Relaxed crystal structures

BaAl2O4 (P6322), relaxed in r2SCAN0:
{"group": "P6_322", "cell": {"a": 5.18, "c": 8.846}, "sites": [["Ba", "2b", 0, 0, 0.25], ["Al", "4f", "1/3", "2/3", 0.0542], ["O", "2c", "1/3", "2/3", 0.25], ["O", "6g", 0.6453, 0, 0]]}

Ba7Al16SnO32 (P3), relaxed in r2SCAN0:
{"group": "P3", "cell": {"a": 10.382, "c": 8.79}, "sites": [["Ba", "1a", 0, 0, 0], ["Ba", "3d", 0.0062, 0.4997, 0.5158], ["Ba", "3d", 0.499, 0.4881, 0.0035], ["Al", "1b", "1/3", "2/3", 0.3263], ["Al", "1b", "1/3", "2/3", 0.7238], ["Al", "1c", "2/3", "1/3", 0.2131], ["Al", "1c", "2/3", "1/3", 0.8134], ["Al", "3d", 0.1542, 0.3298, 0.8208], ["Al", "3d", 0.1552, 0.3304, 0.2036], ["Al", "3d", 0.3276, 0.173, 0.7017], ["Al", "3d", 0.3318, 0.1762, 0.3157], ["Sn", "1a", 0, 0, 0.4409], ["O", "1b", "1/3", "2/3", 0.5252], ["O", "1c", "2/3", "1/3", 0.0141], ["O", "3d", 0.0001, 0.3156, 0.7261], ["O", "3d", 0.0015, 0.1702, 0.2877], ["O", "3d", 0.1078, 0.3229, 0.0138], ["O", "3d", 0.1805, 0.4974, 0.2739], ["O", "3d", 0.1824, 0.684, 0.7818], ["O", "3d", 0.1909, 0.1858, 0.8004], ["O", "3d", 0.3116, 0.3112, 0.2201], ["O", "3d", 0.3294, 0.2087, 0.5076], ["O", "3d", 0.4968, 0.1798, 0.2691], ["O", "3d", 0.5007, 0.321, 0.7595]]}

Ba7HoAl16O32 (P1), relaxed in r2SCAN0:
{"group": "P1", "cell": {"a": 10.426, "b": 10.369, "c": 8.707, "alpha": 89.57, "beta": 89.59, "gamma": 59.71}, "sites": [["Ho", "1a", 0.0934, 0.9816, 0.2729], ["Ba", "1a", -0.0004, -0.0079, 0.7523], ["Ba", "1a", -0.0084, 0.5044, 0.26], ["Ba", "1a", -0.0095, 0.5036, 0.7549], ["Ba", "1a", 0.5021, -0.0067, 0.2413], ["Ba", "1a", 0.5005, 0.003, 0.75], ["Ba", "1a", 0.5, 0.487, 0.2391], ["Ba", "1a", 0.5062, 0.4961, 0.7461], ["Al", "1a", 0.1689, 0.1734, 0.0511], ["Al", "1a", 0.333, 0.8433, 0.5606], ["Al", "1a", 0.1754, 0.1756, 0.4505], ["Al", "1a", 0.3331, 0.8345, 0.9557], ["Al", "1a", 0.1621, 0.6754, 0.0538], ["Al", "1a", 0.3172, 0.3635, 0.5632], ["Al", "1a", 0.1515, 0.6919, 0.4341], ["Al", "1a", 0.3325, 0.346, 0.9505], ["Al", "1a", 0.6741, 0.1565, 0.0632], ["Al", "1a", 0.8218, 0.8307, 0.5497], ["Al", "1a", 0.6583, 0.1703, 0.455], ["Al", "1a", 0.8297, 0.8191, 0.9368], ["Al", "1a", 0.6674, 0.6539, 0.053], ["Al", "1a", 0.8431, 0.3199, 0.5466], ["Al", "1a", 0.6657, 0.6551, 0.4435], ["Al", "1a", 0.8404, 0.3208, 0.9435], ["O", "1a", 0.183, 0.1714, 0.2504], ["O", "1a", 0.312, 0.8579, 0.7586], ["O", "1a", 0.3235, 0.6757, -0.0003], ["O", "1a", 0.3271, 0.009, 0.5083], ["O", "1a", -0.0015, 0.3243, 0.0027], ["O", "1a", 0.1731, 0.8409, 0.4981], ["O", "1a", 0.1778, -0.0014, 0.0301], ["O", "1a", 0.0093, 0.1702, 0.4696], ["O", "1a", 0.1184, 0.7536, 0.2403], ["O", "1a", 0.2911, 0.4091, 0.7594], ["O", "1a", 0.316, 0.1855, -0.0277], ["O", "1a", 0.3062, 0.516, 0.4622], ["O", "1a", 0.011, 0.7845, -0.0618], ["O", "1a", 0.1719, 0.3325, 0.5169], ["O", "1a", 0.2049, 0.4897, 0.0692], ["O", "1a", -0.0011, 0.6864, 0.5034], ["O", "1a", 0.6278, 0.1702, 0.2582], ["O", "1a", 0.7935, 0.806, 0.7434], ["O", "1a", 0.8233, 0.6718, 0.025], ["O", "1a", 0.8043, 0.0055, 0.529], ["O", "1a", 0.5138, 0.3071, -0.0191], ["O", "1a", 0.6848, 0.813, 0.4558], ["O", "1a", 0.6901, -0.0091, -0.0014], ["O", "1a", 0.491, 0.2049, 0.5414], ["O", "1a", 0.6638, 0.6225, 0.2485], ["O", "1a", 0.8611, 0.2923, 0.7449], ["O", "1a", 0.8283, 0.174, 0.0242], ["O", "1a", 0.8242, 0.4956, 0.5137], ["O", "1a", 0.5041, 0.8173, 0.0005], ["O", "1a", 0.683, 0.3226, 0.4893], ["O", "1a", 0.6825, 0.4965, -0.0336], ["O", "1a", 0.501, 0.6831, 0.5238]]}

Ba7PtAl16O32 (P1), relaxed in r2SCAN0:
{"group": "P1", "cell": {"a": 10.476, "b": 10.409, "c": 8.667, "alpha": 91.13, "beta": 91.02, "gamma": 59.38}, "sites": [["Pt", "1a", 0.0539, 0.9717, 0.333], ["Ba", "1a", 0.0031, -0.01, 0.7682], ["Ba", "1a", -0.0038, 0.495, 0.2584], ["Ba", "1a", -0.0093, 0.4967, 0.7583], ["Ba", "1a", 0.5101, 0.0016, 0.2376], ["Ba", "1a", 0.4954, 0.0112, 0.749], ["Ba", "1a", 0.4958, 0.4847, 0.2424], ["Ba", "1a", 0.5011, 0.5005, 0.7413], ["Al", "1a", 0.1748, 0.1752, 0.0466], ["Al", "1a", 0.341, 0.8333, 0.5536], ["Al", "1a", 0.1812, 0.1646, 0.4325], ["Al", "1a", 0.3397, 0.8338, 0.9511], ["Al", "1a", 0.1566, 0.689, 0.0595], ["Al", "1a", 0.3105, 0.3611, 0.5598], ["Al", "1a", 0.1424, 0.6884, 0.4386], ["Al", "1a", 0.329, 0.357, 0.949], ["Al", "1a", 0.675, 0.1618, 0.0577], ["Al", "1a", 0.8133, 0.8249, 0.556], ["Al", "1a", 0.6582, 0.167, 0.4592], ["Al", "1a", 0.8257, 0.8205, 0.9381], ["Al", "1a", 0.673, 0.6508, 0.0484], ["Al", "1a", 0.849, 0.3135, 0.544], ["Al", "1a", 0.6671, 0.6447, 0.4303], ["Al", "1a", 0.8482, 0.322, 0.9344], ["O", "1a", 0.2131, 0.1817, 0.242], ["O", "1a", 0.345, 0.8147, 0.75], ["O", "1a", 0.3182, 0.6881, 0.0143], ["O", "1a", 0.3261, -0.0007, 0.5039], ["O", "1a", -0.0016, 0.3291, 0.0141], ["O", "1a", 0.1681, 0.8402, 0.5047], ["O", "1a", 0.1883, 0.0093, -0.013], ["O", "1a", 0.008, 0.168, 0.441], ["O", "1a", 0.1072, 0.7649, 0.251], ["O", "1a", 0.2922, 0.4153, 0.7554], ["O", "1a", 0.3113, 0.1991, -0.041], ["O", "1a", 0.2962, 0.5135, 0.4577], ["O", "1a", 0.0049, 0.7908, -0.0591], ["O", "1a", 0.1691, 0.321, 0.524], ["O", "1a", 0.2041, 0.5022, 0.0709], ["O", "1a", -0.007, 0.686, 0.5097], ["O", "1a", 0.6449, 0.1669, 0.2571], ["O", "1a", 0.7857, 0.7949, 0.7469], ["O", "1a", 0.8226, 0.6796, 0.0374], ["O", "1a", 0.7888, 0.0022, 0.5466], ["O", "1a", 0.5103, 0.3155, -0.014], ["O", "1a", 0.6813, 0.8044, 0.45], ["O", "1a", 0.6863, -0.0019, -0.01], ["O", "1a", 0.4841, 0.205, 0.5258], ["O", "1a", 0.6792, 0.5945, 0.2368], ["O", "1a", 0.8962, 0.2777, 0.7383], ["O", "1a", 0.8217, 0.183, 0.005], ["O", "1a", 0.8219, 0.4908, 0.5132], ["O", "1a", 0.507, 0.8177, 0.0114], ["O", "1a", 0.6854, 0.3152, 0.5056], ["O", "1a", 0.6932, 0.5022, -0.0656], ["O", "1a", 0.4941, 0.6741, 0.4847]]}

Ba7HgAl16O32 (P1), relaxed in r2SCAN0:
{"group": "P1", "cell": {"a": 10.456, "b": 10.409, "c": 8.686, "alpha": 90.93, "beta": 90.18, "gamma": 59.62}, "sites": [["Hg", "1a", 0.0186, 0.9862, 0.3278], ["Ba", "1a", 0.0092, -0.009, 0.7713], ["Ba", "1a", 0.0027, 0.4947, 0.2566], ["Ba", "1a", -0.0088, 0.5036, 0.7563], ["Ba", "1a", 0.5061, 0.0073, 0.2449], ["Ba", "1a", 0.4945, 0.0054, 0.7511], ["Ba", "1a", 0.5, 0.4927, 0.2378], ["Ba", "1a", 0.4993, 0.5059, 0.7432], ["Al", "1a", 0.1738, 0.1764, 0.0453], ["Al", "1a", 0.3446, 0.8247, 0.5616], ["Al", "1a", 0.1761, 0.1636, 0.4326], ["Al", "1a", 0.3478, 0.8341, 0.9554], ["Al", "1a", 0.1562, 0.6932, 0.0628], ["Al", "1a", 0.3172, 0.3516, 0.5565], ["Al", "1a", 0.1547, 0.6788, 0.4479], ["Al", "1a", 0.327, 0.3603, 0.9435], ["Al", "1a", 0.6676, 0.1694, 0.0542], ["Al", "1a", 0.8215, 0.8304, 0.5454], ["Al", "1a", 0.6581, 0.1724, 0.4523], ["Al", "1a", 0.8255, 0.8316, 0.9392], ["Al", "1a", 0.6786, 0.6516, 0.0529], ["Al", "1a", 0.8437, 0.3218, 0.5489], ["Al", "1a", 0.6713, 0.6489, 0.4338], ["Al", "1a", 0.8459, 0.3252, 0.9358], ["O", "1a", 0.2084, 0.1803, 0.2414], ["O", "1a", 0.3815, 0.8157, 0.7573], ["O", "1a", 0.3174, 0.6913, 0.0093], ["O", "1a", 0.3139, -0.0057, 0.4979], ["O", "1a", -0.0022, 0.3292, 0.0135], ["O", "1a", 0.189, 0.8044, 0.5465], ["O", "1a", 0.1922, 0.0085, -0.0153], ["O", "1a", -0.0029, 0.1774, 0.4392], ["O", "1a", 0.1144, 0.7609, 0.259], ["O", "1a", 0.2937, 0.4151, 0.7491], ["O", "1a", 0.3104, 0.2023, -0.0412], ["O", "1a", 0.3014, 0.4968, 0.4423], ["O", "1a", 0.0015, 0.8076, -0.0426], ["O", "1a", 0.1739, 0.313, 0.5263], ["O", "1a", 0.1981, 0.5081, 0.0607], ["O", "1a", -0.0036, 0.6792, 0.5035], ["O", "1a", 0.6342, 0.1856, 0.2534], ["O", "1a", 0.7952, 0.8252, 0.7421], ["O", "1a", 0.8261, 0.68, 0.0192], ["O", "1a", 0.8122, -0.0007, 0.5], ["O", "1a", 0.507, 0.3216, -0.0206], ["O", "1a", 0.6809, 0.8113, 0.4582], ["O", "1a", 0.6794, 0.0022, 0.0004], ["O", "1a", 0.4933, 0.1925, 0.5299], ["O", "1a", 0.6982, 0.5931, 0.2417], ["O", "1a", 0.8943, 0.2821, 0.7399], ["O", "1a", 0.818, 0.1853, 0.0011], ["O", "1a", 0.8206, 0.4975, 0.5226], ["O", "1a", 0.5088, 0.8173, 0.034], ["O", "1a", 0.6826, 0.3192, 0.5104], ["O", "1a", 0.6894, 0.5042, -0.0563], ["O", "1a", 0.4987, 0.6723, 0.4803]]}

Ba7MnAl16O32 (P1), relaxed in r2SCAN:
{"group": "P1", "cell": {"a": 10.431, "b": 10.377, "c": 8.771, "alpha": 89.23, "beta": 89.36, "gamma": 60.41}, "sites": [["Mn", "1a", 0.0182, 1.0091, 0.3661], ["Ba", "1a", -0.0042, 0.0118, 0.7781], ["Ba", "1a", 0.0073, 0.4998, 0.2368], ["Ba", "1a", -0.0012, 0.5018, 0.7443], ["Ba", "1a", 0.5045, 0.0004, 0.2561], ["Ba", "1a", 0.5067, -0.0077, 0.7558], ["Ba", "1a", 0.4918, 0.5042, 0.2457], ["Ba", "1a", 0.5068, 0.4898, 0.7543], ["Al", "1a", 0.1547, 0.1522, 0.0698], ["Al", "1a", 0.3477, 0.8226, 0.5456], ["Al", "1a", 0.171, 0.1538, 0.4449], ["Al", "1a", 0.3423, 0.8248, 0.938], ["Al", "1a", 0.166, 0.6657, 0.0558], ["Al", "1a", 0.3331, 0.3193, 0.559], ["Al", "1a", 0.1703, 0.6587, 0.4501], ["Al", "1a", 0.3162, 0.3252, 0.9459], ["Al", "1a", 0.6537, 0.1708, 0.0497], ["Al", "1a", 0.8355, 0.8482, 0.5503], ["Al", "1a", 0.6657, 0.1747, 0.4359], ["Al", "1a", 0.831, 0.843, 0.9389], ["Al", "1a", 0.6708, 0.6751, 0.0497], ["Al", "1a", 0.8352, 0.3397, 0.5593], ["Al", "1a", 0.6815, 0.6698, 0.4351], ["Al", "1a", 0.8248, 0.3428, 0.9562], ["O", "1a", 0.1371, 0.1034, 0.2619], ["O", "1a", 0.3696, 0.7906, 0.7412], ["O", "1a", 0.3225, 0.6776, 0.0071], ["O", "1a", 0.3278, -0.0019, 0.5123], ["O", "1a", -0.0063, 0.3168, 0.0205], ["O", "1a", 0.1847, 0.8217, 0.4833], ["O", "1a", 0.192, 0.0027, -0.0447], ["O", "1a", 0.0056, 0.1748, 0.5274], ["O", "1a", 0.1826, 0.629, 0.2539], ["O", "1a", 0.2955, 0.2938, 0.751], ["O", "1a", 0.2986, 0.1952, 0.0621], ["O", "1a", 0.3154, 0.4974, 0.5338], ["O", "1a", 0.0001, 0.8167, 0], ["O", "1a", 0.1982, 0.3061, 0.4494], ["O", "1a", 0.1733, 0.5056, -0.02], ["O", "1a", 0, 0.6854, 0.5131], ["O", "1a", 0.6162, 0.2051, 0.2448], ["O", "1a", 0.8215, 0.8915, 0.7436], ["O", "1a", 0.8127, 0.6835, -0.0505], ["O", "1a", 0.8355, 0.0019, 0.4521], ["O", "1a", 0.4909, 0.3092, -0.0372], ["O", "1a", 0.6842, 0.8226, 0.5163], ["O", "1a", 0.6756, -0.0056, 0.018], ["O", "1a", 0.5149, 0.1752, 0.5269], ["O", "1a", 0.7051, 0.6902, 0.2408], ["O", "1a", 0.8246, 0.3626, 0.7565], ["O", "1a", 0.8026, 0.1887, -0.014], ["O", "1a", 0.8326, 0.4974, 0.4848], ["O", "1a", 0.4971, 0.8255, 0.0101], ["O", "1a", 0.6874, 0.3206, 0.5], ["O", "1a", 0.6732, 0.5063, 0.0219], ["O", "1a", 0.5085, 0.6811, 0.4623]]}

Ba7HgAl16O32 (P1), relaxed in r2SCAN:
{"group": "P1", "cell": {"a": 10.509, "b": 10.462, "c": 8.723, "alpha": 90.94, "beta": 90.25, "gamma": 59.63}, "sites": [["Hg", "1a", 0.019, 0.9861, 0.3264], ["Ba", "1a", 0.0094, -0.0097, 0.7706], ["Ba", "1a", 0.0035, 0.4937, 0.2568], ["Ba", "1a", -0.0083, 0.5028, 0.7567], ["Ba", "1a", 0.5068, 0.0069, 0.2446], ["Ba", "1a", 0.4949, 0.0051, 0.7508], ["Ba", "1a", 0.5, 0.4918, 0.238], ["Ba", "1a", 0.4994, 0.5057, 0.7431], ["Al", "1a", 0.1746, 0.1755, 0.0449], ["Al", "1a", 0.3455, 0.8241, 0.5615], ["Al", "1a", 0.177, 0.163, 0.4324], ["Al", "1a", 0.3486, 0.8333, 0.9555], ["Al", "1a", 0.1567, 0.6923, 0.0617], ["Al", "1a", 0.3173, 0.3514, 0.5565], ["Al", "1a", 0.155, 0.6785, 0.4485], ["Al", "1a", 0.3277, 0.3595, 0.9434], ["Al", "1a", 0.6686, 0.1685, 0.0544], ["Al", "1a", 0.8217, 0.8292, 0.5456], ["Al", "1a", 0.6584, 0.1718, 0.453], ["Al", "1a", 0.8257, 0.8305, 0.9393], ["Al", "1a", 0.6794, 0.6502, 0.0533], ["Al", "1a", 0.8437, 0.3216, 0.5492], ["Al", "1a", 0.6719, 0.6477, 0.4333], ["Al", "1a", 0.8468, 0.3244, 0.9359], ["O", "1a", 0.2101, 0.1794, 0.2412], ["O", "1a", 0.3841, 0.8141, 0.7573], ["O", "1a", 0.3182, 0.6902, 0.0085], ["O", "1a", 0.3149, -0.0058, 0.4989], ["O", "1a", -0.0014, 0.3288, 0.0137], ["O", "1a", 0.1897, 0.8037, 0.5476], ["O", "1a", 0.1926, 0.0076, -0.016], ["O", "1a", -0.0029, 0.1782, 0.4384], ["O", "1a", 0.1148, 0.7596, 0.2586], ["O", "1a", 0.2936, 0.4155, 0.7492], ["O", "1a", 0.3113, 0.2012, -0.0419], ["O", "1a", 0.302, 0.4965, 0.442], ["O", "1a", 0.0019, 0.8066, -0.0442], ["O", "1a", 0.1735, 0.3132, 0.5262], ["O", "1a", 0.1986, 0.5071, 0.0611], ["O", "1a", -0.0031, 0.6783, 0.5043], ["O", "1a", 0.6346, 0.1847, 0.2537], ["O", "1a", 0.7941, 0.8227, 0.7422], ["O", "1a", 0.827, 0.679, 0.021], ["O", "1a", 0.812, -0.001, 0.5028], ["O", "1a", 0.5079, 0.3211, -0.0207], ["O", "1a", 0.6816, 0.8104, 0.456], ["O", "1a", 0.6798, 0.0015, 0], ["O", "1a", 0.4933, 0.1919, 0.5301], ["O", "1a", 0.6999, 0.5892, 0.2415], ["O", "1a", 0.896, 0.2802, 0.7399], ["O", "1a", 0.8193, 0.1842, 0.0017], ["O", "1a", 0.8209, 0.4973, 0.524], ["O", "1a", 0.5095, 0.8163, 0.0356], ["O", "1a", 0.6822, 0.3193, 0.5108], ["O", "1a", 0.6903, 0.5036, -0.0578], ["O", "1a", 0.4989, 0.6717, 0.4791]]}

Ba7LuAl16O32 (P1), relaxed in r2SCAN:
{"group": "P1", "cell": {"a": 10.494, "b": 10.429, "c": 8.745, "alpha": 89.63, "beta": 89.33, "gamma": 59.65}, "sites": [["Lu", "1a", 0.1011, 0.9783, 0.2788], ["Ba", "1a", -0.0039, -0.0048, 0.7544], ["Ba", "1a", -0.0068, 0.5053, 0.2605], ["Ba", "1a", -0.0084, 0.5022, 0.7551], ["Ba", "1a", 0.5052, -0.0064, 0.2409], ["Ba", "1a", 0.5023, 0.0041, 0.749], ["Ba", "1a", 0.5009, 0.4846, 0.2368], ["Ba", "1a", 0.5103, 0.4927, 0.7467], ["Al", "1a", 0.1702, 0.1756, 0.054], ["Al", "1a", 0.3331, 0.8475, 0.5657], ["Al", "1a", 0.1792, 0.1774, 0.4502], ["Al", "1a", 0.3325, 0.8383, 0.9567], ["Al", "1a", 0.1633, 0.6783, 0.0533], ["Al", "1a", 0.3184, 0.3656, 0.5643], ["Al", "1a", 0.1544, 0.6929, 0.4347], ["Al", "1a", 0.3315, 0.3485, 0.9503], ["Al", "1a", 0.6746, 0.1562, 0.0607], ["Al", "1a", 0.8236, 0.8302, 0.5503], ["Al", "1a", 0.6612, 0.1701, 0.455], ["Al", "1a", 0.83, 0.8184, 0.9377], ["Al", "1a", 0.6657, 0.6557, 0.0542], ["Al", "1a", 0.8468, 0.3206, 0.543], ["Al", "1a", 0.6648, 0.6575, 0.4449], ["Al", "1a", 0.8416, 0.3223, 0.9413], ["O", "1a", 0.1914, 0.1809, 0.2511], ["O", "1a", 0.3026, 0.8754, 0.7622], ["O", "1a", 0.3247, 0.6774, -0.0049], ["O", "1a", 0.3308, 0.0092, 0.5044], ["O", "1a", -0.0019, 0.3243, 0.0066], ["O", "1a", 0.176, 0.8414, 0.501], ["O", "1a", 0.1806, -0.0015, 0.0439], ["O", "1a", 0.0133, 0.1701, 0.4643], ["O", "1a", 0.1253, 0.7566, 0.241], ["O", "1a", 0.2918, 0.4145, 0.7601], ["O", "1a", 0.314, 0.1882, -0.0336], ["O", "1a", 0.3086, 0.5166, 0.4612], ["O", "1a", 0.0104, 0.7861, -0.0597], ["O", "1a", 0.1729, 0.334, 0.5226], ["O", "1a", 0.2053, 0.4927, 0.071], ["O", "1a", 0.0011, 0.6871, 0.5015], ["O", "1a", 0.6323, 0.1691, 0.2575], ["O", "1a", 0.796, 0.8021, 0.744], ["O", "1a", 0.8226, 0.6727, 0.0289], ["O", "1a", 0.804, 0.0063, 0.534], ["O", "1a", 0.5126, 0.3079, -0.0172], ["O", "1a", 0.6868, 0.8139, 0.4548], ["O", "1a", 0.6885, -0.0087, -0.0034], ["O", "1a", 0.4924, 0.2071, 0.5413], ["O", "1a", 0.6538, 0.6289, 0.25], ["O", "1a", 0.8673, 0.2964, 0.7418], ["O", "1a", 0.8256, 0.1746, 0.0106], ["O", "1a", 0.8259, 0.4969, 0.5085], ["O", "1a", 0.5043, 0.8192, -0.0015], ["O", "1a", 0.6864, 0.3222, 0.4894], ["O", "1a", 0.6829, 0.4972, -0.0328], ["O", "1a", 0.503, 0.6868, 0.5356]]}

Ba7SrAl16O32 (P1), relaxed in r2SCAN:
{"group": "P1", "cell": {"a": 10.419, "b": 10.449, "c": 8.738, "alpha": 90.28, "beta": 90.08, "gamma": 60.04}, "sites": [["Sr", "1a", 0.0102, 1.0008, 0.2523], ["Ba", "1a", -0.0073, 0.0035, 0.7465], ["Ba", "1a", 0.0015, 0.4928, 0.2439], ["Ba", "1a", -0.0001, 0.5096, 0.7439], ["Ba", "1a", 0.4886, 0.0104, 0.2458], ["Ba", "1a", 0.5097, -0.0086, 0.7504], ["Ba", "1a", 0.5034, 0.4985, 0.2614], ["Ba", "1a", 0.4997, 0.5009, 0.7611], ["Al", "1a", 0.162, 0.1653, 0.0573], ["Al", "1a", 0.3256, 0.829, 0.5508], ["Al", "1a", 0.166, 0.1672, 0.459], ["Al", "1a", 0.3213, 0.8318, 0.9417], ["Al", "1a", 0.1752, 0.6511, 0.0593], ["Al", "1a", 0.3498, 0.3258, 0.5544], ["Al", "1a", 0.1722, 0.6536, 0.4396], ["Al", "1a", 0.3444, 0.3228, 0.9428], ["Al", "1a", 0.6772, 0.1704, 0.0536], ["Al", "1a", 0.8387, 0.8336, 0.5589], ["Al", "1a", 0.6824, 0.1679, 0.4365], ["Al", "1a", 0.8384, 0.8332, 0.9625], ["Al", "1a", 0.6536, 0.6772, 0.0542], ["Al", "1a", 0.8273, 0.3493, 0.5536], ["Al", "1a", 0.6575, 0.6778, 0.4431], ["Al", "1a", 0.8274, 0.3497, 0.9384], ["O", "1a", 0.1585, 0.1654, 0.2583], ["O", "1a", 0.2886, 0.824, 0.7457], ["O", "1a", 0.3247, 0.6781, 0.0228], ["O", "1a", 0.3194, -0.0021, 0.5138], ["O", "1a", -0.0004, 0.3206, -0.0015], ["O", "1a", 0.1864, 0.8154, 0.4481], ["O", "1a", 0.1721, -0.0016, 0.0081], ["O", "1a", -0.003, 0.1855, 0.5199], ["O", "1a", 0.1955, 0.5934, 0.2495], ["O", "1a", 0.3941, 0.2854, 0.7487], ["O", "1a", 0.3163, 0.1784, 0.0027], ["O", "1a", 0.3186, 0.5063, 0.5348], ["O", "1a", 0.0026, 0.8159, 0.04], ["O", "1a", 0.1883, 0.3171, 0.5129], ["O", "1a", 0.1864, 0.5005, -0.044], ["O", "1a", 0, 0.6789, 0.4951], ["O", "1a", 0.7293, 0.1717, 0.2442], ["O", "1a", 0.8514, 0.8327, 0.7608], ["O", "1a", 0.8157, 0.6819, 0.0075], ["O", "1a", 0.8265, -0.0017, 0.5], ["O", "1a", 0.4958, 0.3185, 0.0345], ["O", "1a", 0.6822, 0.8207, 0.5151], ["O", "1a", 0.682, 0.0022, 0.0138], ["O", "1a", 0.5034, 0.191, 0.4506], ["O", "1a", 0.6169, 0.7163, 0.249], ["O", "1a", 0.8148, 0.4003, 0.7461], ["O", "1a", 0.8064, 0.1932, -0.0536], ["O", "1a", 0.8153, 0.5009, 0.4552], ["O", "1a", 0.4962, 0.8173, -0.0383], ["O", "1a", 0.6776, 0.3213, 0.5224], ["O", "1a", 0.6785, 0.5, 0.0283], ["O", "1a", 0.5035, 0.6778, 0.5225]]}

Ba7PbAl16O32 (P3), relaxed in r2SCAN0:
{"group": "P3", "cell": {"a": 10.397, "c": 8.751}, "sites": [["Ba", "1a", 0, 0, 0], ["Ba", "3d", 0.0076, 0.5013, 0.5045], ["Ba", "3d", 0.499, 0.4887, 0.9959], ["Pb", "1a", 0, 0, 0.4587], ["Al", "1b", "1/3", "2/3", 0.315], ["Al", "1b", "1/3", "2/3", 0.7146], ["Al", "1c", "2/3", "1/3", 0.208], ["Al", "1c", "2/3", "1/3", 0.8054], ["Al", "3d", 0.1535, 0.3289, 0.8108], ["Al", "3d", 0.1546, 0.3312, 0.1944], ["Al", "3d", 0.3269, 0.1733, 0.6933], ["Al", "3d", 0.329, 0.1757, 0.3074], ["O", "1b", "1/3", "2/3", 0.5149], ["O", "1c", "2/3", "1/3", 0.0073], ["O", "3d", 0.0003, 0.3143, 0.7132], ["O", "3d", 0.0006, 0.6886, 0.2099], ["O", "3d", 0.0026, 0.1755, 0.2796], ["O", "3d", 0.1067, 0.323, 0.0035], ["O", "3d", 0.1799, 0.4992, 0.2618], ["O", "3d", 0.1825, 0.6847, 0.7721], ["O", "3d", 0.1881, 0.1834, 0.791], ["O", "3d", 0.319, 0.2088, 0.4998], ["O", "3d", 0.4966, 0.1824, 0.266], ["O", "3d", 0.5004, 0.3197, 0.7501]]}

Ba7YAl16O32 (P1), relaxed in r2SCAN0:
{"group": "P1", "cell": {"a": 10.343, "b": 10.368, "c": 8.699, "alpha": 89.42, "beta": 89.62, "gamma": 60.32}, "sites": [["Y", "1a", 0.0781, 0.9343, 0.2332], ["Ba", "1a", 0.0025, 0.0093, 0.7517], ["Ba", "1a", -0.007, 0.5043, 0.2399], ["Ba", "1a", -0.0088, 0.5038, 0.7443], ["Ba", "1a", 0.5004, 0.0123, 0.26], ["Ba", "1a", 0.5052, -0.0031, 0.7547], ["Ba", "1a", 0.4998, 0.5069, 0.2589], ["Ba", "1a", 0.499, 0.4989, 0.7498], ["Al", "1a", 0.15, 0.1586, 0.0669], ["Al", "1a", 0.3335, 0.8333, 0.5451], ["Al", "1a", 0.1623, 0.1641, 0.4463], ["Al", "1a", 0.3323, 0.8259, 0.9433], ["Al", "1a", 0.1736, 0.6523, 0.0507], ["Al", "1a", 0.3354, 0.3201, 0.5495], ["Al", "1a", 0.1695, 0.6574, 0.4512], ["Al", "1a", 0.3168, 0.3211, 0.9369], ["Al", "1a", 0.6563, 0.1735, 0.045], ["Al", "1a", 0.8407, 0.8409, 0.5542], ["Al", "1a", 0.6753, 0.1683, 0.4336], ["Al", "1a", 0.8405, 0.8406, 0.9503], ["Al", "1a", 0.6664, 0.6804, 0.0569], ["Al", "1a", 0.8303, 0.3503, 0.5638], ["Al", "1a", 0.6694, 0.6785, 0.4473], ["Al", "1a", 0.8208, 0.3484, 0.9516], ["O", "1a", 0.1124, 0.1352, 0.261], ["O", "1a", 0.3175, 0.8328, 0.7439], ["O", "1a", 0.3265, 0.6652, -0.0081], ["O", "1a", 0.3235, 0.0014, 0.4981], ["O", "1a", -0.0018, 0.3166, -0.005], ["O", "1a", 0.1774, 0.8228, 0.4776], ["O", "1a", 0.1709, -0.0116, 0.0039], ["O", "1a", 0.0126, 0.2045, 0.5647], ["O", "1a", 0.1781, 0.6487, 0.2511], ["O", "1a", 0.2915, 0.3005, 0.7408], ["O", "1a", 0.3049, 0.1802, 0.0389], ["O", "1a", 0.3192, 0.497, 0.5255], ["O", "1a", 0.0064, 0.8226, 0.0287], ["O", "1a", 0.2069, 0.3058, 0.4313], ["O", "1a", 0.1716, 0.498, -0.0164], ["O", "1a", -0.0001, 0.6758, 0.5029], ["O", "1a", 0.6223, 0.2065, 0.2411], ["O", "1a", 0.8544, 0.86, 0.7522], ["O", "1a", 0.8222, 0.6829, -0.0207], ["O", "1a", 0.8332, -0.0065, 0.4589], ["O", "1a", 0.4909, 0.3061, -0.0436], ["O", "1a", 0.6836, 0.8211, 0.5343], ["O", "1a", 0.6806, -0.0034, 0.0125], ["O", "1a", 0.5173, 0.1759, 0.521], ["O", "1a", 0.6709, 0.7122, 0.2518], ["O", "1a", 0.7916, 0.399, 0.7573], ["O", "1a", 0.8061, 0.1897, -0.0234], ["O", "1a", 0.8246, 0.5042, 0.4767], ["O", "1a", 0.4988, 0.8197, -0.0152], ["O", "1a", 0.6931, 0.3159, 0.5], ["O", "1a", 0.6834, 0.5044, 0.0444], ["O", "1a", 0.5046, 0.6795, 0.4977]]}
